Relaxed structures from a DFT study of these cases:
- a Ga dangling bond (backed by three N) with added F near the interface of Al2O3 on Al0.25Ga0.75N(0001)
- a Ga dangling bond (backed by three N) near the interface of Al2O3 on Al0.25Ga0.75N(0001)

They can include metastable forms and reference structures, such as a clean host or a free molecule. Learned potentials proposed many of the starting structures, and made any amorphous part.

A periodic cell (Al71FGa56H4N75O79, charge +2, net moment 1 μB), relaxed in r2SCAN:
286
Lattice="11.4785 0 0 -0.4415 11.47 0 -0.3357 -0.4538 23.5157" pbc="T T T"
N 0.792 10.085 0.05
N 8.715 2.401 0.139
N 2.54 3.989 0.112
N 10.95 4.794 0.103
N 7.842 5.501 0.067
N 6.578 0.137 0.189
Al 5.19 1.44 0.242
N 0.344 1.681 0.194
N 4.714 6.284 0.206
N 6.917 8.596 0.196
N 1.74 7.077 0.275
N 10.038 7.843 0.327
N 3.951 9.338 0.252
N 9.113 10.92 0.327
Ga 7.344 3.723 0.638
Ga 2.188 2.163 0.651
Ga 10.467 3.012 0.727
Ga 4.334 4.447 0.736
Ga 2.56 10.628 0.688
Ga 1.223 5.246 0.781
Ga 9.573 5.999 0.79
Ga 6.54 6.765 0.768
Al 3.492 7.575 0.829
Ga 0.353 8.346 0.831
Al 5.668 9.853 0.845
Ga 10.953 11.333 0.786
Al 8.282 0.72 0.858
Ga 8.666 9.09 0.889
N 4.736 1.308 2.003
N 2.099 2.174 2.707
N 10.498 2.973 2.7
N 7.402 3.731 2.674
N 4.331 4.465 2.729
N 6.521 6.796 2.739
N 3.404 7.561 2.73
N 2.521 10.631 2.717
N 10.949 11.367 2.748
N 8.248 0.68 2.756
N 1.249 5.296 2.753
N 9.621 6.01 2.757
N 0.389 8.291 2.785
N 8.723 9.087 2.817
N 5.666 9.921 2.757
Al 3.359 0.903 3.135
N 5.234 1.404 3.299
Ga 0.326 1.699 3.334
Ga 8.73 2.477 3.344
Ga 2.55 3.97 3.317
Ga 7.85 5.516 3.341
Ga 4.751 6.285 3.339
Ga 3.875 9.363 3.33
Ga 5.707 3.324 3.432
Ga 10.955 4.746 3.366
Al 1.685 7.041 3.358
Ga 10.068 7.799 3.368
Ga 6.954 8.57 3.399
Ga 0.782 10.087 3.38
Ga 9.18 10.878 3.379
Al 6.621 0.115 3.469
N 6.603 0.131 5.344
F 3.23 0.718 5.293
N 0.292 1.714 5.316
N 8.776 2.471 5.319
N 2.564 3.97 5.292
N 10.938 4.699 5.34
N 7.83 5.556 5.306
N 4.801 6.308 5.309
N 1.676 7.039 5.266
N 10.037 7.833 5.327
N 3.854 9.395 5.298
N 0.817 10.108 5.339
N 9.2 10.826 5.344
N 5.684 3.278 5.369
N 6.993 8.557 5.358
Ga 4.317 4.535 5.947
Ga 9.62 6.032 5.928
Al 6.541 6.803 5.916
Ga 3.441 7.564 5.921
Ga 0.332 8.303 5.944
Al 8.742 9.075 5.939
Ga -0.081 -0.103 5.987
Ga 8.381 0.667 5.987
Ga 5.514 1.516 6.007
Al 10.474 2.97 5.96
Ga 7.485 3.784 5.972
Ga 1.214 5.289 5.957
Ga 5.647 9.824 5.973
Al 2.505 10.46 5.99
Ga 1.873 2.4 6.072
N 6.544 6.802 7.802
N 8.763 9.095 7.832
N 2.575 10.605 7.835
N -0.046 -0.054 7.934
N 8.307 0.705 7.923
N 5.17 1.446 7.86
N 10.508 2.9 7.867
N 7.459 3.7 7.905
N 4.272 4.503 7.866
N 1.262 5.223 7.925
N 9.629 6.01 7.867
N 3.44 7.626 7.868
N 0.357 8.313 7.887
N 5.593 9.863 7.899
N 2.057 2.236 7.952
Ga 4.773 6.314 8.444
Ga 6.528 0.168 8.549
Ga 3.402 0.916 8.53
Al 8.765 2.448 8.511
Ga 5.642 3.262 8.483
Al 2.584 3.994 8.532
Ga 10.913 4.722 8.529
Ga 7.856 5.534 8.502
Ga 1.688 7.055 8.527
Ga 10.066 7.789 8.527
Ga 6.982 8.604 8.472
Al 3.869 9.366 8.509
Ga 9.208 10.867 8.54
Al 0.313 1.677 8.595
Ga 0.801 10.083 8.573
N 8.789 2.461 10.38
N 5.614 3.27 10.395
N 2.662 3.98 10.415
N 7.822 5.537 10.435
N 4.776 6.282 10.35
N 6.949 8.694 10.393
N 3.86 9.413 10.386
N 6.465 0.205 10.484
N 3.374 0.893 10.478
N 0.31 1.68 10.516
N 10.886 4.694 10.488
N 1.702 7.03 10.487
N 10.072 7.757 10.463
N 0.857 10.043 10.515
N 9.224 10.878 10.469
Ga 7.419 3.717 10.948
Ga 1.241 5.205 10.916
Al 4.394 4.566 11.015
Ga 6.512 6.861 10.992
Ga 3.5 7.597 11.004
Ga 8.756 9.1 11.032
Al 5.605 9.902 11.016
Ga 8.29 0.678 11.101
Ga 5.13 1.515 11.061
Ga 2.09 2.23 11.102
Al 10.468 2.932 11.08
Al 2.559 10.598 11.131
Ga -0.056 -0.189 11.219
Ga 9.552 6.011 11.199
Ga 0.347 8.253 11.171
H 8.304 0.649 12.63
O 1.179 4.995 12.732
O 6.609 7.341 12.746
O 5.345 9.908 12.745
O 7.343 3.354 12.765
O 4.767 4.772 12.759
O 3.884 7.476 12.794
O 9.08 8.949 12.84
O 4.728 2.033 12.855
O 10.413 2.978 12.891
O 2.598 10.79 12.912
O 1.871 2.428 13.001
O 9.012 6.097 13.013
O -0.238 10.722 13
O 0.245 7.868 13.053
Al 5.697 3.389 13.646
Al 8.168 7.638 13.585
Al 0.512 3.582 13.695
Al 5.333 8.294 13.72
Al 8.765 2.846 13.771
Al 4.005 6.029 13.821
Al 0.852 6.374 13.803
Al 4.172 10.739 13.847
Al 3.315 2.175 14.008
Al 10.584 9.183 13.976
Al 1.146 11.157 14.202
O 8.692 1.27 14.623
O -0.35 5.329 14.593
O 2.421 6.163 14.66
O 5.552 0.411 14.818
O 4.151 3.554 14.841
Al 9.349 5.691 14.802
O 6.974 8.564 14.767
O 5.113 6.775 14.934
O 4.247 9.307 14.87
O 3.103 0.685 14.999
O 9.621 7.59 14.984
O 0.443 0.8 15.067
O 6.698 2.915 15.095
O 9.041 3.945 15.07
O 0.751 9.637 15.113
O 9.48 10.188 15.132
Al 10.169 0.442 15.269
Al 7.052 1.087 15.448
O 0.886 3.357 15.417
O 7.543 5.857 15.511
Al 8.003 9.551 15.861
Al 6.524 7.232 16.023
Al 7.508 4.145 16.185
Al -0.101 4.745 16.342
Al 4.519 0.76 16.358
Al 2.368 6.354 16.426
O 7.269 11.019 16.424
Al 0.551 1.937 16.552
Al 4.356 3.874 16.586
Al 4.039 9.032 16.559
O 2.53 8.098 16.731
O 10.307 1.299 16.779
O 9.759 5.687 16.818
Al 0.996 9.092 16.761
O 0.743 6.164 16.861
Al 9.658 7.466 16.898
O 6.148 1.351 17.045
O 8 8.166 16.986
O 3.814 2.276 17.115
O 5.936 4.456 17.21
O 5.326 7.961 17.226
O 3.266 5.114 17.298
O 10.813 8.765 17.285
O 3.956 10.666 17.294
O -0.207 3.421 17.559
O 8.484 3.71 17.676
Al 7.156 0.302 17.944
O 1.518 1.344 17.985
Al 9.605 2.392 17.957
O 1.569 9.801 18.339
Al 9.084 5.255 18.554
O 8.481 1.116 18.661
Al 3.232 2.238 18.781
O 9.73 7.118 18.864
Al 5.065 7.592 18.939
Al 10.261 9.2 18.947
Al 1.485 -0.097 19.044
Al 5.893 4.582 19.025
O 5.896 10.71 19.091
O -0.662 10.924 19.087
O 2.096 3.603 19.217
Al 2.922 5.23 19.235
O 8.673 10.012 19.232
Al 4.082 10.568 19.195
Al 0.273 3.362 19.338
O 4.641 5.935 19.301
O 3.737 8.732 19.26
O 3.384 0.526 19.449
O 1.678 6.569 19.355
O 10.556 2.059 19.486
O 4.788 3.219 19.487
O 10.636 4.842 19.522
Al 1.941 8.372 19.514
Al 9.841 0.387 19.552
O 7.531 5.149 19.559
Al -0.181 6.582 19.694
Al 7.094 9.604 19.724
O 6.487 8.01 19.817
O 0.11 8.444 19.946
O 1.523 -0.365 20.937
O 6.698 1.985 21.189
O 0.54 3.516 21.226
O 3.039 5.048 21.174
O 3.968 10.535 21.157
O 9.292 0.525 21.289
Al 5.223 2.89 21.314
O 2.039 8.59 21.345
Al 3.118 0.37 21.404
O 3.4 2.213 21.37
O 5.797 4.705 21.386
O 8.918 3.769 21.466
Al 7.588 5.06 21.479
O 10.823 6.298 21.465
O 7.217 9.68 21.502
O 8.014 6.848 21.61
O 4.814 7.565 21.611
O 10.012 9.194 21.625
Al 0.452 9.506 21.594
Al 8.322 2.035 21.737
Al 2.239 3.556 21.723
Al 10.584 4.469 21.68
Al 6.615 7.991 21.749
Al 4.465 5.818 21.839
Al 3.664 8.932 21.883
Al 9.624 7.46 22.009
Al 8.741 10.391 22.013
H -0.01 1.201 22.687
H 5.98 10.993 22.706
H 1.37 6.647 22.769
N 3.08 0.404 23.336
N 5.255 2.774 23.43

A periodic cell (Al71FGa56H4N75O79, charge +1), relaxed in r2SCAN:
286
Lattice="11.4785 0 0 -0.4415 11.47 0 -0.3357 -0.4538 23.5157" pbc="T T T"
N 3.518 0.888 0.015
N 5.608 3.189 0.042
N 0.802 10.081 0.019
N 8.757 2.405 0.136
N 2.551 4.028 0.078
N 10.972 4.799 0.111
N 7.872 5.504 0.056
N 0.363 1.681 0.153
N 4.738 6.297 0.188
N 6.954 8.591 0.171
N 3.988 9.313 0.199
N 6.574 0.164 0.302
N 1.757 7.091 0.277
N 10.065 7.846 0.322
N 9.151 10.919 0.319
Ga 2.175 2.214 0.624
Ga 2.577 10.568 0.646
Al 5.223 1.465 0.666
Ga 10.507 3.011 0.743
Ga 7.392 3.729 0.656
Ga 4.336 4.478 0.733
Ga 1.242 5.265 0.793
Ga 9.598 6.006 0.803
Ga 6.566 6.766 0.765
Al 3.513 7.577 0.826
Ga 0.374 8.358 0.85
Al 5.691 9.826 0.822
Ga 10.992 11.342 0.798
Al 8.332 0.725 0.854
Ga 8.695 9.094 0.892
N 2.161 2.201 2.596
N 2.564 10.596 2.579
N 8.297 0.689 2.73
N 5.208 1.393 2.673
N 10.564 2.967 2.709
N 7.454 3.738 2.658
N 4.328 4.51 2.702
N 6.549 6.801 2.726
N 3.423 7.569 2.723
N 5.683 9.882 2.714
N 1.272 5.306 2.756
N 9.647 6.021 2.761
N 0.42 8.316 2.798
N 8.755 9.1 2.813
N -0.474 11.382 2.755
Al 3.42 0.889 2.939
Ga 5.683 3.257 3.225
Al 6.576 0.152 3.26
Ga 8.781 2.48 3.334
Ga 2.571 3.966 3.323
Ga 7.869 5.518 3.344
Ga 4.773 6.303 3.338
Ga 3.885 9.375 3.323
Ga 0.425 1.707 3.375
Ga 10.982 4.751 3.378
Al 1.707 7.051 3.37
Ga 10.1 7.815 3.383
Ga 6.982 8.58 3.39
Ga 0.86 10.117 3.416
Ga 9.218 10.896 3.383
F 2.97 0.626 4.626
N 6.65 0.147 5.167
N 5.742 3.337 5.201
N 8.84 2.482 5.302
N 2.588 3.951 5.294
N 10.961 4.71 5.345
N 7.853 5.581 5.302
N 4.808 6.348 5.3
N 1.689 7.044 5.274
N 10.07 7.857 5.336
N 7.011 8.577 5.346
N 3.851 9.463 5.291
N 9.243 10.843 5.343
N 0.439 1.738 5.364
N 0.917 10.154 5.386
Ga 5.487 1.54 5.567
Ga 8.382 0.681 5.92
Ga 7.505 3.784 5.906
Ga 4.337 4.544 5.878
Ga 9.645 6.046 5.922
Al 6.548 6.822 5.902
Ga 3.437 7.625 5.913
Al 8.761 9.094 5.929
Ga 5.65 9.867 5.901
Ga -0.023 -0.076 5.991
Al 10.562 2.958 5.961
Ga 1.249 5.263 5.954
Ga 0.382 8.354 5.951
Al 2.649 10.729 6.067
Ga 2.187 2.267 6.164
N 4.007 1.111 6.53
N 4.215 4.498 7.817
N 6.509 6.801 7.789
N 8.723 9.094 7.826
N 5.531 9.853 7.844
N 8.214 0.699 7.87
N 4.893 1.386 7.853
N 10.445 2.898 7.87
N 7.375 3.674 7.852
N 1.226 5.223 7.933
N 9.584 5.994 7.864
N 3.406 7.618 7.868
N 0.305 8.292 7.899
N -0.101 -0.055 7.955
N 2.475 10.547 7.951
N 1.954 2.256 8.09
Ga 5.54 3.231 8.405
Ga 4.733 6.301 8.414
Ga 6.935 8.611 8.441
Ga 6.414 0.156 8.462
Al 8.695 2.439 8.466
Ga 10.877 4.712 8.518
Ga 7.804 5.511 8.47
Ga 1.65 7.049 8.518
Ga 10.018 7.774 8.516
Al 3.808 9.353 8.519
Ga 9.146 10.875 8.517
Al 0.238 1.686 8.615
Al 2.529 3.989 8.551
Ga 0.725 10.051 8.599
Ga 3.194 0.857 8.688
N 8.729 2.452 10.349
N 5.551 3.24 10.342
N 4.736 6.268 10.331
N 6.382 0.205 10.416
N 2.621 3.985 10.441
N 7.77 5.52 10.415
N 6.896 8.694 10.371
N 3.813 9.397 10.405
N 10.839 4.686 10.488
N 1.657 7.026 10.491
N 10.014 7.744 10.461
N 9.158 10.88 10.461
N 3.283 0.87 10.606
N 0.238 1.671 10.552
N 0.784 10.026 10.555
Ga 7.356 3.698 10.909
Ga 1.193 5.205 10.916
Al 4.356 4.554 10.998
Ga 6.469 6.858 10.964
Ga 3.461 7.577 10.997
Ga 8.705 9.098 11.015
Al 5.553 9.901 10.996
Ga 8.208 0.674 11.058
Ga 5.062 1.503 11.055
Ga 2.014 2.241 11.131
Al 10.403 2.928 11.076
Ga -0.12 -0.192 11.234
Ga 9.498 5.995 11.184
Ga 0.289 8.236 11.171
Al 2.493 10.557 11.179
H 8.153 0.65 12.592
O 7.309 3.365 12.743
O 4.742 4.763 12.745
O 1.137 5.001 12.737
O 6.585 7.341 12.725
O 5.32 9.907 12.737
O 3.861 7.463 12.792
O 9.049 8.955 12.832
O 4.707 2.033 12.864
O 10.365 2.989 12.892
O 1.833 2.443 13.031
O 8.985 6.097 13.016
O -0.282 10.733 13.029
O 2.559 10.74 12.963
O 0.212 7.872 13.065
Al 5.678 3.39 13.635
Al 8.142 7.638 13.566
Al 0.47 3.589 13.7
Al 5.311 8.282 13.706
Al 8.722 2.856 13.77
Al 3.981 6.016 13.818
Al 0.825 6.379 13.808
Al 4.155 10.724 13.853
Al 3.292 2.185 14.013
Al 10.553 9.183 13.974
Al 1.127 11.148 14.216
O 8.683 1.268 14.611
O -0.374 5.339 14.608
O 2.397 6.167 14.668
O 5.538 0.398 14.82
O 4.138 3.565 14.846
Al 9.325 5.699 14.807
O 6.958 8.554 14.761
O 5.099 6.76 14.926
O 4.242 9.293 14.879
O 3.091 0.702 15.014
O 9.602 7.597 14.991
O 0.437 0.797 15.088
O 6.694 2.91 15.078
O 9.022 3.948 15.073
O 0.741 9.638 15.135
O 9.464 10.188 15.138
Al 10.16 0.444 15.266
Al 7.042 1.077 15.436
O 0.853 3.358 15.423
O 7.523 5.849 15.523
Al 7.989 9.543 15.857
Al 6.506 7.227 16.018
Al 7.496 4.137 16.19
Al -0.121 4.744 16.349
Al 4.51 0.762 16.358
Al 2.349 6.357 16.435
O 7.257 11.015 16.418
Al 0.545 1.931 16.567
Al 4.346 3.878 16.59
Al 4.031 9.03 16.57
O 10.295 1.29 16.788
O 9.743 5.696 16.828
O 2.516 8.102 16.755
Al 0.989 9.115 16.785
O 0.729 6.155 16.881
Al 9.649 7.479 16.913
O 6.147 1.353 17.037
O 7.985 8.165 16.987
O 3.812 2.281 17.128
O 5.93 4.431 17.222
O 5.313 7.947 17.226
O 3.262 5.12 17.302
O 10.807 8.783 17.308
O 3.956 10.667 17.3
O -0.211 3.415 17.565
O 8.481 3.71 17.679
Al 7.157 0.307 17.938
O 1.512 1.339 18.01
Al 9.601 2.392 17.964
O 1.582 9.818 18.364
Al 9.082 5.256 18.563
O 8.478 1.119 18.667
Al 3.266 2.239 18.805
O 9.732 7.127 18.875
Al 5.087 7.583 18.948
Al 5.901 4.549 19.042
Al 10.273 9.203 18.983
Al 1.522 -0.079 19.104
O 5.903 10.716 19.09
O 2.115 3.596 19.234
Al 2.935 5.232 19.237
O 8.682 10.033 19.195
Al 4.092 10.578 19.207
O -0.626 10.918 19.191
Al 0.278 3.359 19.34
O 4.665 5.919 19.301
O 1.696 6.566 19.348
O 3.76 8.734 19.273
O 3.409 0.536 19.473
O 10.554 2.061 19.488
O 4.804 3.189 19.52
O 10.647 4.847 19.505
Al 1.959 8.368 19.51
Al 9.848 0.388 19.555
O 7.532 5.133 19.573
Al -0.169 6.577 19.688
Al 7.112 9.616 19.715
O 6.525 8.014 19.792
O 0.135 8.433 19.946
O 1.596 -0.34 21.018
O 6.725 1.981 21.224
O 0.548 3.517 21.217
O 3.055 5.059 21.16
O 4.003 10.538 21.181
O 9.305 0.522 21.287
O 2.064 8.589 21.33
O 3.424 2.21 21.428
Al 5.242 2.852 21.386
O 5.807 4.668 21.419
Al 3.202 0.381 21.519
O 8.943 3.769 21.464
Al 7.604 5.048 21.5
O 10.846 6.292 21.46
O 7.238 9.683 21.49
O 8.041 6.839 21.595
O 4.856 7.549 21.57
O 10.019 9.188 21.591
Al 0.476 9.51 21.592
Al 8.353 2.036 21.749
Al 2.25 3.57 21.707
Al 10.602 4.469 21.701
Al 6.652 7.989 21.735
Al 4.489 5.813 21.832
Al 3.7 8.91 21.85
Al 9.648 7.455 22.008
Al 8.76 10.389 22.014
H -0.023 1.192 22.649
H 6.276 -0.314 22.791
H 1.379 6.66 22.771

A periodic cell (Al71FGa56H4N75O79, net moment 1 μB), relaxed in r2SCAN:
286
Lattice="11.4785 0 0 -0.4415 11.47 0 -0.3357 -0.4538 23.5157" pbc="T T T"
N 5.58 3.194 0.001
N 0.794 10.092 0.038
N 0.344 1.695 0.141
N 8.72 2.404 0.134
N 2.531 4.014 0.091
N 10.946 4.801 0.1
N 7.841 5.5 0.053
N 4.714 6.295 0.188
N 1.742 7.077 0.241
N 6.919 8.595 0.171
N 3.947 9.332 0.241
N 6.543 0.162 0.274
N 10.027 7.844 0.299
N 9.103 10.922 0.302
Al 5.194 1.468 0.667
Ga 2.165 2.196 0.664
Ga 10.471 3.013 0.733
Ga 7.35 3.726 0.671
Ga 4.321 4.468 0.747
Ga 2.561 10.627 0.724
Ga 1.219 5.256 0.786
Ga 9.567 6.003 0.795
Ga 6.539 6.767 0.77
Al 3.485 7.573 0.823
Ga 0.347 8.333 0.794
Al 5.669 9.843 0.837
Ga 10.941 11.357 0.753
Al 8.282 0.724 0.86
Ga 8.665 9.096 0.884
N 5.211 1.415 2.59
N 2.134 2.195 2.625
N 8.239 0.687 2.739
N 10.516 2.971 2.688
N 7.402 3.733 2.67
N 4.314 4.494 2.709
N 1.238 5.305 2.739
N 9.607 6.01 2.749
N 6.519 6.804 2.726
N 3.393 7.561 2.713
N 0.378 8.269 2.724
N 5.661 9.9 2.726
N 2.542 10.679 2.704
N 10.924 11.393 2.688
N 8.723 9.095 2.802
Al 3.471 0.999 3.188
Al 6.504 0.196 3.316
Ga 0.372 1.699 3.333
Ga 8.737 2.478 3.34
Ga 5.645 3.203 3.3
Ga 2.544 3.978 3.328
Ga 7.829 5.505 3.348
Ga 4.75 6.285 3.343
Ga 3.878 9.359 3.298
Ga 0.74 10.086 3.26
Ga 10.949 4.746 3.367
Al 1.676 7.043 3.354
Ga 10.061 7.8 3.365
Ga 6.951 8.585 3.397
Ga 9.159 10.899 3.38
N 3.484 1.016 5.039
N 6.524 0.185 5.223
N 0.745 10.065 5.166
N 0.333 1.71 5.299
N 8.792 2.476 5.303
N 5.659 3.233 5.262
N 2.545 3.985 5.283
N 10.931 4.702 5.33
N 7.809 5.55 5.303
N 4.787 6.335 5.302
N 1.663 7.038 5.257
N 10.023 7.83 5.319
N 6.975 8.573 5.349
N 3.808 9.427 5.286
N 9.171 10.841 5.335
Al 2.477 10.734 5.456
Ga 8.288 0.68 5.919
Ga 5.178 1.444 5.863
Ga 2.131 2.178 5.939
Al 10.52 2.946 5.936
Ga 7.424 3.736 5.908
Ga 4.319 4.514 5.878
Ga 1.227 5.256 5.943
Ga 9.607 6.02 5.911
Al 6.528 6.812 5.902
Ga 3.415 7.602 5.91
Ga 0.341 8.328 5.906
Al 8.732 9.089 5.92
Ga 5.619 9.886 5.91
Ga -0.067 -0.105 5.954
F 2.216 0.035 6.826
N 5.129 1.425 7.833
N 4.277 4.49 7.825
N 6.542 6.802 7.792
N 8.761 9.095 7.821
N -0.084 -0.066 7.94
N 8.268 0.704 7.883
N 10.502 2.899 7.852
N 7.438 3.692 7.865
N 1.254 5.246 7.924
N 9.623 6.008 7.856
N 3.45 7.604 7.866
N 0.357 8.337 7.871
N 5.601 9.86 7.863
N 2.067 2.274 7.956
Ga 5.626 3.219 8.431
Ga 4.773 6.277 8.412
Ga 6.987 8.607 8.44
Ga 6.484 0.189 8.505
Al 0.339 1.687 8.546
Al 8.752 2.444 8.458
Al 2.574 3.995 8.492
Ga 10.914 4.716 8.499
Ga 7.846 5.515 8.463
Ga 1.681 7.069 8.509
Ga 10.066 7.789 8.499
N 2.623 10.524 8.504
Ga 9.179 10.887 8.51
Ga 3.391 0.968 8.614
Al 3.958 9.275 8.565
Ga 0.746 10.081 8.651
N 8.781 2.465 10.345
N 4.776 6.274 10.334
N 5.609 3.263 10.374
N 2.658 4 10.406
N 7.815 5.532 10.413
N 6.952 8.692 10.378
N 6.454 0.202 10.475
N 0.307 1.682 10.509
N 10.879 4.695 10.475
N 1.69 7.039 10.489
N 10.065 7.751 10.452
N 3.897 9.371 10.461
N 9.204 10.885 10.462
N 3.373 0.931 10.584
N 0.808 10.031 10.607
Ga 7.41 3.712 10.916
Ga 1.232 5.21 10.895
Al 10.461 2.931 11.048
Al 4.394 4.56 10.989
Ga 6.51 6.86 10.963
Ga 3.494 7.562 11.019
Ga 8.758 9.102 11.007
Al 5.629 9.902 11.033
Ga 8.276 0.688 11.067
Ga 5.135 1.522 11.077
Ga 2.078 2.256 11.103
Al 2.553 10.598 11.129
Ga -0.082 -0.17 11.235
Ga 9.541 6.003 11.171
Ga 0.328 8.245 11.186
H 8.299 0.71 12.603
O 4.765 4.766 12.745
O 1.161 5.009 12.727
O 6.604 7.332 12.731
O 7.35 3.373 12.755
O 3.872 7.443 12.814
O 9.075 8.959 12.832
O 5.373 9.893 12.768
O 4.754 2.044 12.891
O 10.412 2.981 12.876
O 2.599 10.775 12.939
O 1.871 2.455 13.017
O 9.012 6.105 13.008
O -0.27 10.758 13.042
O 0.232 7.881 13.08
Al 5.71 3.409 13.634
Al 8.164 7.642 13.563
Al 0.51 3.586 13.686
Al 5.324 8.262 13.715
Al 8.771 2.845 13.751
Al 3.991 5.991 13.836
Al 0.84 6.379 13.804
Al 4.182 10.711 13.844
Al 3.324 2.2 14.009
Al 10.574 9.201 13.97
Al 1.149 11.172 14.209
O 8.69 1.277 14.63
O -0.361 5.346 14.605
O 2.402 6.161 14.679
O 5.541 0.389 14.828
O 4.138 3.603 14.848
Al 9.335 5.696 14.797
O 6.969 8.546 14.766
O 5.112 6.747 14.937
O 4.243 9.283 14.877
O 3.09 0.728 15.019
O 9.604 7.595 14.994
O 0.444 0.811 15.083
O 6.682 2.914 15.096
O 9.033 3.943 15.061
O 0.758 9.662 15.136
O 9.472 10.189 15.142
Al 10.172 0.444 15.267
Al 7.041 1.084 15.44
O 0.864 3.364 15.418
O 7.532 5.844 15.523
Al 7.995 9.541 15.858
Al 6.516 7.221 16.023
Al 7.502 4.136 16.188
Al -0.117 4.742 16.342
Al 4.505 0.763 16.358
Al 2.346 6.356 16.443
O 7.258 11.009 16.419
Al 0.553 1.935 16.562
Al 4.353 3.886 16.596
Al 4.029 9.029 16.568
O 10.307 1.28 16.792
O 9.745 5.69 16.826
O 2.511 8.103 16.752
Al 0.992 9.125 16.783
O 0.729 6.147 16.895
Al 9.652 7.474 16.909
O 6.144 1.348 17.042
O 7.988 8.163 16.992
O 3.816 2.287 17.129
O 5.934 4.44 17.234
O 5.313 7.947 17.224
O 3.265 5.126 17.308
O 10.81 8.78 17.302
O 3.947 10.666 17.297
O -0.213 3.412 17.558
O 8.485 3.704 17.672
Al 7.154 0.299 17.938
O 1.512 1.337 18.003
Al 9.605 2.387 17.957
O 1.573 9.82 18.366
Al 9.077 5.251 18.558
O 8.478 1.115 18.657
Al 3.265 2.243 18.81
O 9.726 7.127 18.869
Al 5.066 7.583 18.943
Al 10.269 9.205 18.976
Al 1.515 -0.076 19.101
Al 5.89 4.554 19.058
O 5.894 10.708 19.086
O 2.101 3.599 19.217
Al 2.924 5.227 19.243
O 8.674 10.024 19.196
Al 4.08 10.576 19.209
O -0.637 10.922 19.177
Al 0.273 3.363 19.337
O 4.647 5.924 19.311
O 3.744 8.735 19.258
O 1.688 6.569 19.357
O 3.401 0.534 19.467
O 10.552 2.062 19.485
O 4.784 3.198 19.522
O 10.64 4.846 19.497
Al 1.948 8.372 19.517
Al 9.841 0.391 19.555
O 7.529 5.132 19.569
Al -0.177 6.577 19.685
Al 7.101 9.6 19.705
O 6.499 8.005 19.794
O 0.123 8.435 19.947
O 1.578 -0.338 21.009
O 6.707 1.992 21.198
O 0.537 3.525 21.214
O 3.037 5.051 21.165
O 3.982 10.534 21.181
O 9.283 0.525 21.279
O 2.048 8.593 21.337
O 3.397 2.209 21.413
Al 5.222 2.856 21.405
O 5.791 4.682 21.402
O 10.818 6.294 21.449
Al 3.18 0.382 21.527
O 8.926 3.768 21.46
Al 7.585 5.048 21.503
O 7.218 9.676 21.477
O 8.009 6.843 21.589
O 4.818 7.563 21.584
O 10.007 9.197 21.594
Al 0.467 9.519 21.606
Al 2.233 3.564 21.728
Al 10.584 4.469 21.698
Al 6.618 7.991 21.741
Al 8.325 2.038 21.751
Al 4.467 5.816 21.835
Al 3.669 8.926 21.89
Al 9.617 7.46 21.99
Al 8.73 10.392 22.003
H -0.014 1.231 22.635
H 1.386 6.63 22.735
H 6.254 -0.33 22.765
N 3.156 0.439 23.508
